Relaxed crystal structures

Sr3Ru2O7 (Ccce), relaxed in r2SCAN:
{"group": "Ccce", "origin": 2, "cell": {"a": 5.531, "b": 20.583, "c": 5.532}, "sites": [["Sr", "4a", 0, 0.25, 0.25], ["Sr", "8f", 0, 0.0644, 0.25], ["Ru", "8f", 0, 0.6531, 0.25], ["O", "4b", 0, 0.25, 0.75], ["O", "8f", 0, 0.5555, 0.25], ["O", "16i", 0.2144, 0.154, 0.0358]]}

Sr3V2O7 (I4/mmm), relaxed in r2SCAN:
{"group": "I4/mmm", "cell": {"a": 3.846, "c": 20.101}, "sites": [["Sr", "2b", 0, 0, 0.5], ["Sr", "4e", 0, 0, 0.3163], ["V", "4e", 0, 0, 0.0956], ["O", "2a", 0, 0, 0], ["O", "8g", 0, 0.5, 0.095], ["O", "4e", 0, 0, 0.1921]]}

Sr2LaV2O7 (I4/mmm), relaxed in r2SCAN:
{"group": "I4/mmm", "cell": {"a": 3.825, "c": 20.613}, "sites": [["La", "2b", 0, 0, 0.5], ["Sr", "4e", 0, 0, 0.3138], ["V", "4e", 0, 0, 0.0979], ["O", "2a", 0, 0, 0], ["O", "8g", 0, 0.5, 0.093], ["O", "4e", 0, 0, 0.1942]]}

Sr7LaV4O16 (P4mm), relaxed in r2SCAN:
{"group": "P4mm", "cell": {"a": 5.382, "c": 12.728}, "sites": [["La", "1a", 0, 0, 0.353], ["Sr", "1b", 0.5, 0.5, 0.3518], ["Sr", "1a", 0, 0, 0.6472], ["Sr", "1b", 0.5, 0.5, 0.6468], ["Sr", "2c", 0.5, 0, 0.143], ["Sr", "2c", 0.5, 0, 0.8534], ["V", "1a", 0, 0, -0.0048], ["V", "1b", 0.5, 0.5, 0.0004], ["V", "2c", 0.5, 0, 0.5015], ["O", "4d", 0.2492, 0.2492, 0], ["O", "4d", 0.248, 0.248, 0.4972], ["O", "1a", 0, 0, 0.1702], ["O", "1b", 0.5, 0.5, 0.158], ["O", "1a", 0, 0, 0.8411], ["O", "1b", 0.5, 0.5, 0.8401], ["O", "2c", 0.5, 0, 0.338], ["O", "2c", 0.5, 0, 0.6574]]}

Sr2AlWO6 (Fm-3m), relaxed in r2SCAN:
{"group": "Fm-3m", "cell": {"a": 7.745}, "sites": [["Sr", "8c", 0.25, 0.25, 0.25], ["W", "4a", 0, 0, 0], ["Al", "4b", 0.5, 0.5, 0.5], ["O", "24e", 0.2539, 0, 0]]}

Sr3TiV2O9 (P-3m1), relaxed in r2SCAN:
{"group": "P-3m1", "cell": {"a": 5.461, "c": 6.687}, "sites": [["Ti", "1a", 0, 0, 0], ["V", "2d", "1/3", "2/3", 0.3397], ["Sr", "1b", 0, 0, 0.5], ["Sr", "2d", "1/3", "2/3", 0.8376], ["O", "3f", 0.5, 0, 0.5], ["O", "6i", 0.1682, 0.3364, 0.1694]]}

Sr3GeV2O9 (P-3m1), relaxed in r2SCAN:
{"group": "P-3m1", "cell": {"a": 5.418, "c": 6.634}, "sites": [["Ge", "1a", 0, 0, 0], ["V", "2d", "1/3", "2/3", 0.3384], ["Sr", "1b", 0, 0, 0.5], ["Sr", "2d", "1/3", "2/3", 0.8399], ["O", "3f", 0.5, 0, 0.5], ["O", "6i", 0.1647, 0.3294, 0.1653]]}

Sr3HfV2O9 (P-3m1), relaxed in r2SCAN:
{"group": "P-3m1", "cell": {"a": 5.554, "c": 6.812}, "sites": [["Hf", "1a", 0, 0, 0], ["V", "2d", "1/3", "2/3", 0.3453], ["Sr", "1b", 0, 0, 0.5], ["Sr", "2d", "1/3", "2/3", 0.8313], ["O", "3f", 0.5, 0, 0.5], ["O", "6i", 0.1725, 0.345, 0.1763]]}

Sr8LaHf3V6O27 (P-31m), relaxed in r2SCAN:
{"group": "P-31m", "cell": {"a": 9.633, "c": 6.829}, "sites": [["Hf", "1a", 0, 0, 0], ["Hf", "2c", "1/3", "2/3", 0], ["La", "1b", 0, 0, 0.5], ["Sr", "2d", "1/3", "2/3", 0.5], ["V", "6k", 0.6649, 0, 0.3455], ["Sr", "6k", 0.6659, 0, 0.8311], ["O", "6j", 0.1647, 0.8353, 0.5], ["O", "3g", 0.5, 0, 0.5], ["O", "6k", 0.8312, 0, 0.1811], ["O", "12l", 0.5063, 0.8387, 0.1757]]}

SrLaTiO4 (I4mm), relaxed in SCAN:
{"group": "I4mm", "cell": {"a": 3.893, "c": 12.613}, "sites": [["La", "2a", 0, 0, 0.359], ["Sr", "2a", 0, 0, 0.6474], ["Ti", "2a", 0, 0, 0.0054], ["O", "4b", 0, 0.5, 1.0023], ["O", "2a", 0, 0, 0.1769], ["O", "2a", 0, 0, 0.8392]]}

Sr2LaGaV2O9 (C2), relaxed in r2SCANh:
{"group": "C2", "cell": {"a": 9.512, "b": 5.426, "c": 6.689, "beta": 91.01}, "sites": [["Sr", "4c", 0.1667, 0, 0.3366], ["La", "2a", 0, 0.4948, 0], ["Ga", "2b", 0, 0.4997, 0.5], ["V", "4c", 0.1665, 0.9965, 0.8281], ["O", "2a", 0, 0.9882, 0], ["O", "4c", 0.0864, 0.2632, 0.6818], ["O", "4c", 0.0856, 0.7635, 0.6682], ["O", "4c", 0.1618, 0.5032, 0.324], ["O", "4c", 0.2472, 0.7118, 0.9904]]}

Sr2LaGaV2O9 (P-3m1), no spin, relaxed in r2SCAN:
{"group": "P-3m1", "cell": {"a": 5.446, "c": 6.683}, "sites": [["Ga", "1a", 0, 0, 0], ["V", "2d", "1/3", "2/3", 0.3352], ["La", "1b", 0, 0, 0.5], ["Sr", "2d", "1/3", "2/3", 0.8418], ["O", "3f", 0.5, 0, 0.5], ["O", "6i", 0.1664, 0.3328, 0.1758]]}

Sr6La3Ga2GeV6O27 (P-31m), relaxed in r2SCAN:
{"group": "P-31m", "cell": {"a": 9.454, "c": 6.675}, "sites": [["Ge", "1a", 0, 0, 0], ["Ga", "2c", "1/3", "2/3", 0], ["La", "1b", 0, 0, 0.5], ["La", "2d", "1/3", "2/3", 0.5], ["V", "6k", 0.6649, 0, 0.3347], ["Sr", "6k", 0.667, 0, 0.8406], ["O", "6j", 0.1656, 0.8344, 0.5], ["O", "3g", 0.5, 0, 0.5], ["O", "6k", 0.8392, 0, 0.1684], ["O", "12l", 0.5002, 0.8325, 0.1752]]}

SrLaNi2O6 (Fm-3m), relaxed in r2SCANh:
{"group": "Fm-3m", "cell": {"a": 7.584}, "sites": [["Sr", "4a", 0, 0, 0], ["La", "4b", 0.5, 0.5, 0.5], ["Ni", "8c", 0.25, 0.25, 0.25], ["O", "24d", 0, 0.25, 0.25]]}

SrLaNiO4 (I4mm), relaxed in r2SCANh:
{"group": "I4mm", "cell": {"a": 3.823, "c": 12.326}, "sites": [["La", "2a", 0, 0, 0.361], ["Sr", "2a", 0, 0, 0.6399], ["Ni", "2a", 0, 0, 0.004], ["O", "4b", 0, 0.5, 0.9954], ["O", "2a", 0, 0, 0.1672], ["O", "2a", 0, 0, 0.8397]]}

SrSmNiO4 (I4mm), relaxed in r2SCAN:
{"group": "I4mm", "cell": {"a": 3.768, "c": 12.172}, "sites": [["Sm", "2a", 0, 0, 0.361], ["Sr", "2a", 0, 0, 0.6403], ["Ni", "2a", 0, 0, 0.0016], ["O", "4b", 0, 0.5, 0.989], ["O", "2a", 0, 0, 0.1703], ["O", "2a", 0, 0, 0.8377]]}

SrYNiO4 (I4mm), relaxed in r2SCAN:
{"group": "I4mm", "cell": {"a": 3.745, "c": 12.031}, "sites": [["Y", "2a", 0, 0, 0.361], ["Sr", "2a", 0, 0, 0.6408], ["Ni", "2a", 0, 0, 0.0005], ["O", "4b", 0, 0.5, 0.986], ["O", "2a", 0, 0, 0.1741], ["O", "2a", 0, 0, 0.8371]]}
